Relaxed structures from a DFT study of one CH4 molecule in phosphosilicate glass with one P to eight Si (modelled as Si32P4O74)

They can include metastable forms, forms that only their symmetry keeps from distorting, and reference structures, such as a clean host or a free molecule. Many lattices were held, and may come from another functional. Learned potentials proposed many of the starting structures, and made any amorphous part.

A cell of the film with one added CH4 (1 C, 4 H, 74 O, 4 P and 32 Si atoms), relaxed in r2SCAN+rVV10:
115
Lattice="11.5251 -0.2075 0.1174 -0.204 11.3472 0.2688 0.1155 0.2684 11.8634" pbc="T T T"
O 8.998 0.115 0.342
Si 1.618 0.357 0.261
O 1.089 5.963 0.329
Si 7.205 7.099 0.425
P 7.614 0.76 0.75
O 9.611 3.177 0.825
Si 3.094 2.79 1.227
O 7.893 5.892 1.243
O 1.593 10.26 1.239
O 2.033 1.561 1.267
O 7.301 8.432 1.365
O 6.508 10.924 1.463
Si 1.901 5.69 1.687
O 3.126 6.754 1.741
O 2.425 4.169 1.759
O 4.79 8.928 1.921
O 7.978 1.504 2.102
Si 6.31 9.451 2.145
O 4.318 2.457 2.248
Si 9.097 2.702 2.257
O 0.041 8.471 2.608
Si 1.226 9.578 2.649
Si 3.74 7.932 2.662
Si 8.36 5.59 2.755
O 0.849 5.934 2.876
O 8.452 3.981 2.983
O 9.775 6.311 2.968
O 10.329 2.122 3.121
O 2.539 8.844 3.242
Si 11.244 6.808 3.381
O 0.835 10.802 3.63
O 6.6 9.659 3.721
Si 4.638 2.762 3.8
O 7.243 6.057 3.845
O 4.482 7.225 3.897
O 5.332 4.206 3.957
O 5.653 1.688 4.437
O 0.823 3.02 4.541
Si 10.879 2.103 4.637
O 3.231 2.585 4.634
Si 6.384 5.076 4.832
O 11.291 6.871 4.985
O 11.057 0.574 5.144
Si 0.456 10.963 5.176
Si 6.58 9.64 5.343
P 2.092 3.317 5.42
Si 4.691 7.267 5.488
O 9.874 2.958 5.557
O 2.356 4.726 5.643
O 7.438 4.187 5.656
O -0.032 9.548 5.749
O 8.085 9.281 5.808
Si 6.198 1.23 5.892
O 5.504 5.934 5.89
O 5.585 8.52 5.904
O 6.036 10.975 6.071
O 1.735 11.382 6.085
O 7.727 1.674 6.177
O 3.239 7.526 6.165
Si 8.453 3.112 6.303
Si 11.319 7.792 6.278
O 1.863 2.449 6.725
H 11.331 4.612 6.717
O 5.268 1.917 7.045
O 9.89 7.729 7.021
O 1.001 7.484 7.111
Si 1.809 0.876 7.194
Si 8.817 8.937 7.2
P 2.492 7.315 7.507
O 9.525 10.314 7.681
O 8.714 3.565 7.825
C 11.456 4.523 7.796
O 0.409 0.491 7.932
H 0.972 4.927 7.92
H 11.182 3.518 8.116
O 2.981 0.515 8.21
O 2.877 6.123 8.241
H 10.8 5.247 8.279
O 7.785 8.467 8.333
O 2.784 8.629 8.338
Si 5.167 2.494 8.576
O 7.634 5.846 8.662
Si 10.622 10.563 8.819
O 3.798 3.325 8.893
O 6.386 3.474 8.899
Si 7.785 4.261 8.957
O 11.243 9.061 9.127
Si 7.314 7.293 9.31
O 5.708 7.439 9.467
Si 3.718 0.35 9.649
O 5.073 1.213 9.575
O 0.581 7.113 9.86
Si 2.978 8.894 9.941
O 3.949 10.153 10.112
Si 3.461 4.155 10.245
O 1.935 4.683 10.24
O 9.927 11.053 10.167
P 0.158 8.554 10.345
O 8.452 4.163 10.415
O 10.201 2.206 10.49
O 4.566 5.292 10.49
O 1.53 9.28 10.594
Si 0.808 5.716 10.729
Si 4.874 6.831 10.714
O 2.658 0.721 10.804
O 10.932 4.754 10.83
O 7.961 7.486 10.799
O 3.489 7.647 10.79
Si 10.297 0.725 11.119
Si 9.806 3.652 11.094
O 7.151 1.887 11.595
O 3.669 3.212 11.559
O 10.753 8.416 11.574
O 0.177 0.771 11.748
O 5.748 7.016 12.064

A cell of the film with one added CH4 (1 C, 4 H, 74 O, 4 P and 32 Si atoms), relaxed in r2SCAN+rVV10:
115
Lattice="11.5251 -0.2075 0.1174 -0.204 11.3472 0.2688 0.1155 0.2684 11.8634" pbc="T T T"
O 8.973 0.149 0.291
Si 1.622 0.352 0.256
O 1.054 5.94 0.316
Si 7.169 7.113 0.431
P 7.595 0.786 0.721
O 9.704 3.189 0.809
O 7.847 5.895 1.237
O 1.996 1.574 1.257
Si 3.073 2.791 1.263
O 1.63 10.273 1.256
O 7.276 8.442 1.373
O 6.519 10.946 1.494
Si 1.877 5.691 1.675
O 3.101 6.759 1.727
O 2.402 4.176 1.761
O 4.777 8.926 1.881
O 7.973 1.578 2.041
Si 6.284 9.466 2.149
Si 9.131 2.731 2.23
O 4.245 2.468 2.347
H 9.152 9.506 2.357
Si 3.756 7.917 2.646
O 0.122 8.469 2.567
Si 8.38 5.627 2.732
Si 1.29 9.583 2.667
H 10.281 10.806 2.765
O 0.831 5.924 2.87
O 9.783 6.383 2.883
O 8.514 4.021 2.96
O 10.311 2.109 3.136
C 9.456 10.203 3.137
Si 11.252 6.834 3.345
O 2.59 8.841 3.268
H 8.642 10.869 3.418
O 6.491 9.645 3.741
O 0.937 10.788 3.679
Si 4.639 2.817 3.874
O 7.297 6.093 3.853
O 4.508 7.201 3.875
O 5.407 4.232 3.969
H 9.755 9.64 4.02
O 5.649 1.718 4.477
O 0.872 2.918 4.491
Si 10.896 2.07 4.638
O 3.29 2.758 4.806
Si 6.45 5.115 4.847
O 11.254 6.918 4.943
O 11.062 0.537 5.144
Si 0.504 10.959 5.208
Si 6.515 9.637 5.361
P 2.014 3.366 5.477
Si 4.665 7.265 5.477
O 9.956 2.965 5.596
O 7.52 4.246 5.677
O 2.074 4.796 5.707
O 1.969 0.103 5.834
O 8.002 9.197 5.813
O 0.068 9.539 5.825
Si 6.234 1.261 5.917
O 5.552 5.978 5.89
O 5.448 8.583 5.926
O 3.187 7.417 6.13
O 6.091 11.008 6.092
O 7.758 1.737 6.197
Si 8.525 3.157 6.326
Si 11.319 7.776 6.276
O 1.768 2.498 6.781
O 9.874 7.723 6.987
O 5.295 1.909 7.076
O 0.95 7.348 7.103
Si 1.785 0.914 7.221
Si 8.787 8.91 7.187
P 2.451 7.215 7.483
O 9.502 10.295 7.64
O 8.818 3.63 7.844
O 0.394 0.455 7.931
O 2.965 0.581 8.232
O 2.861 6.048 8.241
O 7.785 8.457 8.35
O 2.732 8.559 8.285
Si 5.215 2.467 8.609
O 7.63 5.84 8.695
Si 10.593 10.533 8.792
O 3.858 3.308 8.938
O 6.461 3.427 8.891
Si 7.83 4.261 8.975
O 11.196 9.024 9.104
Si 7.3 7.29 9.325
O 5.692 7.437 9.462
Si 3.725 0.339 9.644
O 5.101 1.172 9.588
O 0.599 7.101 9.838
Si 2.945 8.869 9.878
O 3.921 10.125 10.029
O 9.899 11.031 10.14
Si 3.495 4.135 10.281
O 1.964 4.653 10.257
P 0.145 8.534 10.32
O 8.468 4.149 10.445
O 10.226 2.192 10.461
O 4.584 5.288 10.515
O 1.508 9.289 10.543
O 10.959 4.732 10.707
Si 0.83 5.7 10.699
Si 4.852 6.838 10.709
O 2.694 0.709 10.824
O 7.936 7.501 10.813
O 3.453 7.634 10.752
Si 10.297 0.709 11.086
Si 9.85 3.641 11.069
O 7.089 1.878 11.564
O 3.704 3.208 11.609
O 10.752 8.383 11.559
O 0.179 0.724 11.712
O 5.709 7.051 12.065

A cell of the film with one added CH4 (1 C, 4 H, 74 O, 4 P and 32 Si atoms), relaxed in r2SCAN+rVV10:
115
Lattice="11.5251 -0.2075 0.1174 -0.204 11.3472 0.2688 0.1155 0.2684 11.8634" pbc="T T T"
C 6.295 2.437 0.13
Si 1.639 0.341 0.207
O 9.006 0.331 0.185
O 1.068 5.99 0.247
Si 7.127 7.021 0.43
H 5.637 1.687 0.56
O 9.63 3.242 0.759
H 6.642 3.113 0.914
O 1.882 1.584 1.223
Si 2.914 2.835 1.239
O 7.795 5.767 1.193
O 1.608 10.274 1.228
O 7.239 8.28 1.45
P 8.436 0.044 1.613
Si 1.823 5.75 1.645
O 6.785 10.83 1.597
O 3.084 6.774 1.706
O 2.266 4.209 1.784
O 4.757 8.961 1.854
O 8.161 1.493 2.17
Si 9.206 2.758 2.22
Si 6.298 9.365 2.199
O 4.101 2.487 2.301
Si 3.709 7.962 2.614
O -0.01 8.562 2.575
Si 1.207 9.622 2.64
Si 8.334 5.593 2.704
O 9.065 10.557 2.737
O 0.763 6.033 2.81
O 9.709 6.399 2.841
O 10.498 2.25 3.035
O 8.507 3.995 2.968
O 2.506 8.848 3.218
Si 11.157 6.904 3.315
O 0.884 10.847 3.636
Si 4.571 2.808 3.81
O 7.234 6.07 3.802
O 6.413 9.542 3.793
O 5.35 4.218 3.875
O 4.481 7.275 3.85
O 5.587 1.697 4.391
O 0.863 3.01 4.549
Si 10.911 2.129 4.588
O 3.269 2.759 4.802
Si 6.368 5.097 4.782
O 11.173 6.941 4.919
O 11.032 0.597 5.097
Si 0.456 11.005 5.167
Si 6.462 9.613 5.4
O 9.871 2.977 5.482
P 2.035 3.413 5.502
Si 4.621 7.272 5.453
O 7.425 4.225 5.625
O 2.152 4.84 5.727
O 1.917 0.146 5.812
Si 6.158 1.258 5.845
O 5.459 5.942 5.826
O 7.96 9.223 5.838
O 0.027 9.577 5.769
O 5.436 8.534 6.004
O 7.687 1.718 6.127
O 3.128 7.456 6.065
O 5.986 11.001 6.072
Si 8.454 3.139 6.232
Si 11.278 7.818 6.238
O 1.793 2.547 6.802
O 5.221 1.957 6.989
O 9.858 7.767 6.995
O 0.915 7.396 7.066
Si 1.767 0.955 7.204
Si 8.771 8.951 7.193
P 2.42 7.273 7.433
O 9.483 10.354 7.586
O 8.776 3.607 7.748
O 0.359 0.547 7.904
O 2.932 0.603 8.232
O 2.853 6.123 8.206
O 2.717 8.624 8.216
O 7.812 8.502 8.399
Si 5.149 2.54 8.512
O 7.704 5.866 8.659
Si 10.552 10.626 8.743
O 6.39 3.522 8.77
O 3.776 3.332 8.89
Si 7.815 4.27 8.876
O 11.181 9.139 9.086
Si 7.324 7.293 9.322
O 5.71 7.391 9.424
O 5.118 1.248 9.512
Si 3.762 0.372 9.607
O 0.576 7.211 9.797
Si 2.967 8.93 9.804
O 3.982 10.162 9.938
O 9.8 11.164 10.046
O 1.813 4.709 10.111
Si 3.341 4.185 10.201
O 8.428 4.039 10.346
P 0.159 8.653 10.289
O 10.382 2.299 10.44
O 4.459 5.304 10.459
O 1.543 9.383 10.473
Si 0.755 5.798 10.64
O 10.833 4.913 10.702
Si 4.819 6.835 10.654
O 3.463 7.698 10.689
O 7.924 7.464 10.83
O 2.817 0.711 10.86
Si 10.351 0.787 11.001
Si 9.841 3.702 11.027
H 5.881 3.294 11.254
O 0.244 0.663 11.527
H 7.251 2.208 11.517
O 10.795 8.517 11.549
O 3.462 3.294 11.562
O 5.669 6.99 12.022

A cell of the film with one added CH4 (1 C, 4 H, 74 O, 4 P and 32 Si atoms), relaxed in r2SCAN+rVV10:
115
Lattice="11.5251 -0.2075 0.1174 -0.204 11.3472 0.2688 0.1155 0.2684 11.8634" pbc="T T T"
Si 1.642 0.356 0.121
O 9.015 0.033 0.181
O 1.107 5.917 0.166
P 7.641 0.703 0.577
O 9.667 3.113 0.676
O 7.903 5.859 1.039
Si 3.156 2.775 1.14
O 7.35 8.412 1.149
O 1.545 10.237 1.065
O 2.165 1.488 1.157
O 6.5 10.882 1.261
Si 1.936 5.643 1.518
O 2.347 4.095 1.602
O 3.249 6.601 1.556
O 4.832 8.842 1.757
O 8.007 1.43 1.939
Si 6.348 9.399 1.947
Si 9.096 2.656 2.098
O 4.351 2.608 2.234
O -0.042 8.446 2.389
Si 8.397 5.545 2.537
Si 3.768 7.835 2.468
Si 1.184 9.502 2.45
H 3.54 10.921 2.53
O 0.946 5.979 2.734
O 9.869 6.146 2.691
O 8.391 3.932 2.777
O 2.467 8.658 2.946
O 10.308 2.111 3.008
H 5.132 0.205 3.146
Si 11.256 6.774 3.179
O 6.723 9.602 3.502
O 0.837 10.685 3.498
C 3.923 11.158 3.518
H 3.478 0.545 3.719
O 7.378 6.123 3.666
Si 4.71 2.96 3.771
O 4.489 7.224 3.768
O 5.392 4.412 3.885
H 3.926 10.268 4.149
O 0.93 2.823 4.342
O 5.813 1.967 4.39
Si 10.919 2.055 4.497
O 3.354 2.81 4.689
Si 6.529 5.214 4.722
O 11.217 6.883 4.778
O 11.026 0.504 4.978
Si 0.453 10.908 5.036
Si 6.66 9.684 5.118
P 2.032 3.333 5.349
Si 4.742 7.361 5.347
O 10.035 3.009 5.456
O 7.59 4.305 5.527
O 2.001 4.76 5.598
O 8.118 9.208 5.628
O 5.506 8.722 5.69
O 0.015 9.503 5.679
Si 6.356 1.328 5.768
O 5.705 6.134 5.779
O 6.27 11.102 5.764
O 1.733 11.398 5.912
O 3.284 7.479 6.046
O 7.857 1.806 6.127
Si 11.32 7.729 6.118
Si 8.609 3.233 6.194
O 1.822 2.432 6.638
O 1 7.329 6.901
O 9.895 7.666 6.875
O 5.367 1.811 6.963
Si 8.822 8.875 7.037
Si 1.814 0.84 7.053
P 2.483 7.207 7.349
O 9.515 10.243 7.57
O 8.9 3.717 7.706
O 0.433 0.386 7.782
O 3.006 0.49 8.051
O 2.883 6.019 8.078
O 7.74 8.409 8.118
O 2.706 8.529 8.2
Si 5.283 2.381 8.49
O 7.53 5.8 8.528
Si 10.651 10.46 8.68
O 3.938 3.25 8.803
O 6.559 3.305 8.767
Si 7.857 4.251 8.837
O 11.244 8.941 8.955
Si 7.265 7.271 9.13
O 5.666 7.467 9.307
Si 3.716 0.286 9.5
O 5.111 1.092 9.471
O 0.607 6.995 9.673
Si 2.925 8.807 9.797
O 3.884 10.074 9.961
Si 3.57 4.091 10.138
O 2.039 4.603 10.118
O 10.041 10.945 10.072
P 0.134 8.418 10.173
O 10.125 2.126 10.305
O 8.511 4.205 10.303
O 4.657 5.254 10.329
O 1.482 9.174 10.473
O 2.654 0.698 10.642
O 11.038 4.597 10.621
Si 0.878 5.619 10.566
Si 4.877 6.808 10.56
O 7.957 7.47 10.594
O 3.459 7.564 10.644
Si 9.843 3.586 10.94
Si 10.324 0.678 10.978
O 7.207 1.859 11.43
O 10.7 8.23 11.378
O 3.788 3.192 11.485
O 0.201 0.87 11.642
O 5.765 7.015 11.894
Si 7.345 7.343 12.09

A cell of the film with one added CH4 (1 C, 4 H, 74 O, 4 P and 32 Si atoms), relaxed in r2SCAN+rVV10:
115
Lattice="11.5251 -0.2075 0.1174 -0.204 11.3472 0.2688 0.1155 0.2684 11.8634" pbc="T T T"
O 11.405 0.412 0.258
O 5.51 6.816 0.28
O 8.819 0.093 0.393
Si 1.461 0.441 0.389
O 0.981 5.921 0.379
Si 7.093 7.147 0.462
P 7.49 0.803 0.867
O 9.573 3.149 0.91
O 7.778 5.952 1.298
O 1.49 10.332 1.327
O 1.961 1.615 1.384
Si 3.042 2.825 1.356
O 7.206 8.507 1.363
O 6.345 10.988 1.551
Si 1.804 5.718 1.745
O 2.383 4.223 1.839
O 2.993 6.823 1.809
O 4.706 8.944 2.043
O 7.927 1.493 2.224
Si 6.224 9.488 2.2
Si 9.017 2.724 2.347
O 4.205 2.502 2.447
O -0.035 8.473 2.587
Si 1.116 9.607 2.715
Si 8.262 5.633 2.798
Si 3.626 7.965 2.76
O 0.743 5.939 2.93
O 8.343 4.02 3.016
O 9.686 6.335 3.005
O 10.224 2.172 3.254
O 2.436 8.903 3.328
Si 11.152 6.837 3.408
O 0.651 10.783 3.72
O 6.599 9.683 3.758
O 7.176 6.121 3.909
Si 4.563 2.833 3.987
O 4.324 7.222 4.002
O 5.316 4.25 4.107
O 5.562 1.731 4.598
O 0.787 2.932 4.603
Si 10.798 2.116 4.755
O 3.201 2.758 4.898
Si 6.364 5.156 4.947
O 11.212 6.964 5.003
O 10.912 0.573 5.252
Si 0.335 10.979 5.277
Si 6.573 9.663 5.377
P 1.935 3.369 5.585
Si 4.611 7.328 5.581
O 9.883 3.035 5.712
O 1.843 0.12 5.847
O 7.46 4.319 5.777
O 2.008 4.796 5.831
O 8.057 9.225 5.841
O 5.48 8.622 5.91
O -0.078 9.572 5.935
Si 6.186 1.259 6.014
O 5.476 6.027 5.989
O 6.138 11.02 6.127
O 7.683 1.804 6.292
O 3.19 7.559 6.325
Si 8.448 3.22 6.434
Si 11.255 7.788 6.355
O 1.687 2.484 6.879
O 9.825 7.681 7.089
O 5.228 1.807 7.212
O 0.91 7.382 7.161
Si 1.68 0.886 7.267
Si 8.727 8.863 7.262
P 2.388 7.279 7.624
O 9.376 10.234 7.846
O 0.293 0.408 7.967
O 8.729 3.666 7.959
O 2.85 0.526 8.286
O 7.628 8.322 8.284
O 2.795 6.094 8.355
O 2.577 8.602 8.482
Si 5.116 2.408 8.726
O 7.363 5.769 8.779
Si 10.541 10.481 8.92
H 7.08 10.876 8.92
O 3.803 3.335 8.997
O 6.414 3.278 9.043
Si 7.706 4.228 9.093
O 11.138 8.962 9.187
Si 7.127 7.255 9.354
O 5.533 7.487 9.538
Si 3.491 0.361 9.767
O 4.876 1.174 9.757
O 0.476 7.012 9.894
C 6.93 10.668 9.981
Si 2.756 8.859 10.089
H 5.996 10.121 10.102
H 7.062 0.263 10.25
O 1.902 4.619 10.331
O 3.661 10.159 10.287
O 10.011 10.971 10.341
Si 3.441 4.133 10.36
P -0.025 8.419 10.408
H 7.763 10.075 10.351
O 10.005 2.146 10.543
O 8.378 4.211 10.55
O 4.513 5.3 10.605
O 10.903 4.622 10.827
Si 0.747 5.635 10.78
Si 4.744 6.857 10.805
O 7.813 7.479 10.819
O 1.305 9.172 10.776
O 2.383 0.803 10.852
O 3.333 7.618 10.902
Si 10.179 0.708 11.244
Si 9.721 3.609 11.174
O 10.5 8.201 11.576
O 3.657 3.206 11.691
O 7.034 2.008 11.776

A cell of the film with one added CH4 (1 C, 4 H, 74 O, 4 P and 32 Si atoms), relaxed in r2SCAN+rVV10:
115
Lattice="11.5615 0.1275 0.0346 0.1273 11.7925 -0.2104 0.0342 -0.2102 11.7808" pbc="T T T"
O 5.001 10.479 0.194
H 8.333 1.13 0.315
O 9.395 8.402 0.314
O 9.94 3.731 0.371
H 6.651 0.58 0.561
O 1.659 10.839 0.884
C 7.562 0.915 1.057
O 3.682 3.722 1.321
O 11.074 6.689 1.321
O 1.557 5.263 1.55
O 5.721 8.236 1.616
Si 5.001 9.693 1.582
H 7.931 0.112 1.7
H 7.335 1.803 1.651
Si 9.784 7.66 1.688
Si 9.84 3.551 1.97
O 3.925 6.346 2.057
O 3.496 9.408 2.092
Si 3.067 4.984 2.156
O 8.64 6.686 2.233
Si 2.157 10.282 2.306
O 8.377 4.077 2.405
P 0.286 5.711 2.36
O 10.085 2.057 2.489
O 11.017 4.51 2.561
Si 5.282 7.017 2.622
O 5.744 10.77 2.56
O 6.324 5.783 2.701
O 10.53 11.252 2.777
O 10.13 8.66 2.868
O 0.982 9.406 2.946
Si 7.88 5.503 3.008
O 2.571 11.5 3.276
Si 11.019 9.848 3.441
Si 10.375 0.938 3.625
O 0.523 6.378 3.629
O 7.967 10.129 3.635
O 2.898 4.662 3.712
P 6.682 10.796 3.796
O 5.164 7.699 4.096
O 0.283 1.069 4.197
O 2.687 2.188 4.198
O 6.636 0.538 4.331
Si 1.866 0.833 4.467
O 8.16 5.416 4.596
O 9.233 1.024 4.781
Si 2.376 3.639 4.832
O 5.792 10.185 4.934
O 11.003 10.002 5.054
O 7.469 2.93 5.21
O 0.816 3.712 5.237
Si 7.729 1.342 5.253
Si 5.569 8.614 5.364
Si 8.328 4.237 5.704
O 9.877 3.812 5.816
O 1.831 9.086 5.781
O 2.084 0.463 6.026
O 6.907 8.059 6.067
O 3.213 3.931 6.181
O 2.871 6.58 6.173
Si 0.385 9.626 6.31
Si 11.32 3.442 6.437
O 4.368 8.693 6.423
Si 2.858 8.147 6.599
O 7.355 0.767 6.757
O 11.538 1.906 6.909
Si 3.543 5.312 6.935
O 5.152 5.438 6.962
O 7.705 4.803 7.077
O 0.482 10.979 7.215
Si 1.057 0.647 7.276
O 11.366 8.597 7.282
O 9.081 7.485 7.46
Si 7.553 7.969 7.545
O 11.622 4.33 7.742
Si 6.449 5.365 7.915
O 8.895 2.325 7.958
P 7.865 1.31 8.139
O 2.426 8.269 8.141
Si 10.403 7.854 8.306
O 7.506 9.398 8.263
O 2.977 5.282 8.431
O 6.752 6.87 8.43
O 1.908 1.091 8.588
O 8.219 0.022 8.925
O 6.601 1.861 8.913
O 11.054 6.534 8.927
O 6.176 4.443 9.209
Si 11.32 4.977 9.165
Si 7.549 10.545 9.376
O 10.106 8.798 9.569
Si 2.626 8.438 9.716
O 6.03 10.942 9.681
O 10.011 4.303 9.871
O 4.119 9.034 9.925
Si 6.53 3.095 10.004
Si 2.497 5.442 9.953
O 1.042 4.736 10.106
O 3.604 11.602 10.116
Si 2.266 0.864 10.153
O 1.51 9.421 10.328
O 10.031 1.757 10.379
O 2.466 6.99 10.406
Si 4.686 10.465 10.416
P 9.538 3.077 10.721
O 8.303 10.14 10.741
O 0.947 0.235 10.837
O 7.968 3.252 10.754
O 2.767 2.21 10.908
O 3.578 4.71 10.878
Si 9.702 9.366 11.015
O 5.365 2.79 11.079
Si 0.871 10.569 11.281
Si 3.856 3.253 11.499
O 10.875 10.339 11.549

A cell of the film with one added CH4 (1 C, 4 H, 74 O, 4 P and 32 Si atoms), relaxed in r2SCAN+rVV10:
115
Lattice="11.5615 0.1275 0.0346 0.1273 11.7925 -0.2104 0.0342 -0.2102 11.7808" pbc="T T T"
O 9.375 8.475 0.342
O 10.057 3.045 0.395
O 5.136 10.703 0.401
O 1.524 10.753 0.873
O 3.54 3.919 1.111
O 10.822 6.602 1.348
H 6.027 3.118 1.519
O 1.458 5.494 1.476
O 5.652 8.249 1.554
Si 4.939 9.711 1.649
Si 9.668 7.728 1.733
H 5.16 1.58 1.764
Si 9.835 3.411 1.945
H 6.919 1.665 2.02
O 3.403 9.411 2.004
C 5.978 2.212 2.114
O 8.461 4.24 2.075
Si 2.934 5.077 2.073
O 3.851 6.4 2.125
P 0.147 5.664 2.321
O 8.439 6.888 2.321
Si 2.083 10.282 2.297
O 11.101 4.332 2.397
O 6.265 5.698 2.535
Si 5.288 6.995 2.55
O 7.958 10.458 2.541
O 9.814 2.038 2.774
Si 7.836 5.504 2.876
O 10.127 8.684 2.914
O 5.452 10.609 2.924
O 1.025 9.342 3.048
O 10.67 11.243 3.017
H 5.802 2.474 3.156
O 2.454 11.57 3.206
O 2.649 4.563 3.549
P 6.895 10.748 3.491
O 0.273 6.253 3.645
Si 11.076 9.771 3.576
Si 10.37 0.933 3.822
O 5.345 7.649 4.035
O 0.289 1.274 4.231
O 6.781 0.398 4.297
O 2.76 2.178 4.402
O 8.137 5.253 4.441
Si 1.845 0.859 4.502
O 6.834 9.81 4.748
Si 2.423 3.69 4.871
O 9.29 0.851 5.042
O 7.512 2.816 5.168
Si 5.842 8.596 5.236
O 11.012 9.748 5.198
Si 7.746 1.232 5.308
O 0.949 3.751 5.525
Si 8.348 4.15 5.622
O 9.913 3.741 5.738
O 1.924 9.143 5.831
O 1.983 0.322 6.02
O 3.491 4.231 5.953
O 4.553 9.194 6.008
O 3.366 6.89 6.233
O 6.777 7.762 6.238
Si 0.458 9.504 6.43
Si 11.295 3.391 6.522
Si 3.198 8.472 6.548
O 7.173 0.699 6.762
O 11.519 1.844 6.962
O 7.714 4.801 6.952
Si 3.669 5.472 6.956
Si 1.008 0.549 7.308
O 9.192 7.789 7.295
O 0.419 10.893 7.286
O 5.181 5.412 7.489
O 11.658 8.432 7.496
Si 7.622 7.958 7.593
O 8.707 2.312 7.876
O 11.337 4.225 7.886
P 7.71 1.273 8.115
Si 6.675 5.328 8.068
O 2.984 8.712 8.127
O 2.618 5.329 8.171
Si 10.417 7.866 8.348
O 7.371 9.39 8.266
O 1.927 0.958 8.584
O 7.135 6.788 8.595
O 8.115 0.012 8.918
O 6.459 1.818 8.91
O 10.672 6.438 9.016
Si 11.103 4.925 9.289
O 6.68 4.411 9.382
Si 7.457 10.534 9.384
O 10.07 8.837 9.576
Si 2.344 5.521 9.746
Si 2.672 8.604 9.702
O 5.949 10.93 9.732
O 10.194 1.649 9.999
Si 6.607 2.982 10.073
O 0.923 4.825 10.104
O 2.321 7.089 10.12
Si 2.252 0.897 10.17
O 9.908 4.203 10.151
O 1.451 9.549 10.184
O 4.052 9.084 10.402
O 3.471 -0.111 10.51
O 3.543 4.813 10.559
Si 4.683 10.557 10.642
P 9.594 2.761 10.707
O 8.235 10.159 10.739
O 2.713 2.334 10.751
O 0.943 0.331 10.92
O 8.013 2.74 10.878
O 5.305 2.89 11.013
Si 9.647 9.417 11.018
Si 0.811 10.621 11.236
Si 3.786 3.404 11.312
O 10.807 10.431 11.489

A cell of the film with one added CH4 (1 C, 4 H, 74 O, 4 P and 32 Si atoms), relaxed in r2SCAN+rVV10:
115
Lattice="11.5615 0.1275 0.0346 0.1273 11.7925 -0.2104 0.0342 -0.2102 11.7808" pbc="T T T"
H 7.237 7.34 0.095
H 6.879 5.605 0.219
O 4.912 10.414 0.195
O 9.909 3.691 0.331
O 9.432 8.457 0.383
O 1.717 10.792 0.893
O 3.712 3.743 1.308
O 11.078 6.685 1.34
O 1.566 5.255 1.549
Si 4.998 9.693 1.609
Si 9.803 7.667 1.733
O 5.731 8.25 1.688
Si 9.815 3.529 1.931
O 3.929 6.359 2.07
Si 3.08 4.988 2.152
O 3.524 9.409 2.201
O 8.646 6.698 2.256
Si 2.169 10.271 2.344
O 8.364 4.084 2.37
P 0.284 5.674 2.357
O 10.02 2.026 2.454
O 11.019 4.464 2.508
O 5.811 10.813 2.479
O 6.321 5.784 2.74
Si 5.28 7.016 2.667
O 10.535 11.242 2.779
O 10.149 8.636 2.94
Si 7.884 5.503 3.005
O 0.984 9.405 2.977
O 2.556 11.512 3.29
Si 11.021 9.852 3.473
Si 10.363 0.936 3.608
O 0.507 6.307 3.646
O 2.918 4.656 3.708
O 7.971 10.13 3.663
P 6.688 10.813 3.761
O 5.158 7.672 4.15
O 0.271 1.102 4.169
O 2.69 2.187 4.199
O 6.648 0.556 4.289
Si 1.847 0.847 4.47
O 8.186 5.404 4.586
O 9.239 1.019 4.778
Si 2.368 3.639 4.818
O 5.733 10.211 4.852
O 10.991 10.041 5.082
Si 7.732 1.336 5.238
O 7.47 2.923 5.207
O 0.802 3.705 5.197
Si 5.548 8.659 5.365
Si 8.342 4.224 5.689
O 9.883 3.792 5.806
O 1.791 9.089 5.793
O 2.054 0.471 6.029
O 2.884 6.596 6.143
O 6.899 8.182 6.098
O 3.158 3.931 6.192
Si 0.359 9.642 6.343
Si 11.331 3.456 6.422
O 4.338 8.745 6.418
Si 2.842 8.157 6.586
O 7.346 0.728 6.726
O 5.164 5.383 6.842
O 11.54 1.931 6.927
Si 3.551 5.321 6.897
O 7.735 4.803 7.061
O 0.474 10.994 7.248
Si 1.047 0.66 7.294
O 11.318 8.623 7.315
O 9.032 7.509 7.513
Si 7.5 7.982 7.583
O 0.083 4.256 7.664
Si 6.429 5.324 7.838
O 8.872 2.29 7.937
P 7.853 1.263 8.113
O 2.399 8.246 8.127
Si 10.364 7.872 8.345
O 3.053 5.335 8.418
O 6.663 6.836 8.357
O 7.435 9.343 8.421
O 1.901 1.103 8.602
O 8.223 -0.028 8.888
O 6.581 1.793 8.885
O 11.008 6.54 8.95
O 6.138 4.364 9.1
Si 11.333 4.987 9.142
Si 7.559 10.556 9.451
O 10.082 8.81 9.617
Si 2.655 8.458 9.688
O 10.051 4.247 9.833
O 4.149 9.074 9.825
O 6.064 11.008 9.785
Si 6.523 3.057 9.944
Si 2.537 5.473 9.931
O 1.077 4.772 10.058
O 3.621 11.631 10.112
Si 2.279 0.886 10.163
O 10.045 1.702 10.35
O 1.551 9.448 10.311
O 2.518 7.018 10.405
Si 4.687 10.482 10.416
H 7.811 6.018 10.596
P 9.547 3.024 10.673
O 7.975 3.195 10.673
H 6.079 6.395 10.786
O 8.346 10.221 10.819
O 0.983 0.255 10.885
O 2.777 2.24 10.901
O 3.603 4.729 10.864
O 5.38 2.79 11.054
Si 9.728 9.404 11.067
C 7.019 6.237 11.313
Si 0.921 10.573 11.296
Si 3.879 3.272 11.484
O 10.929 10.352 11.572
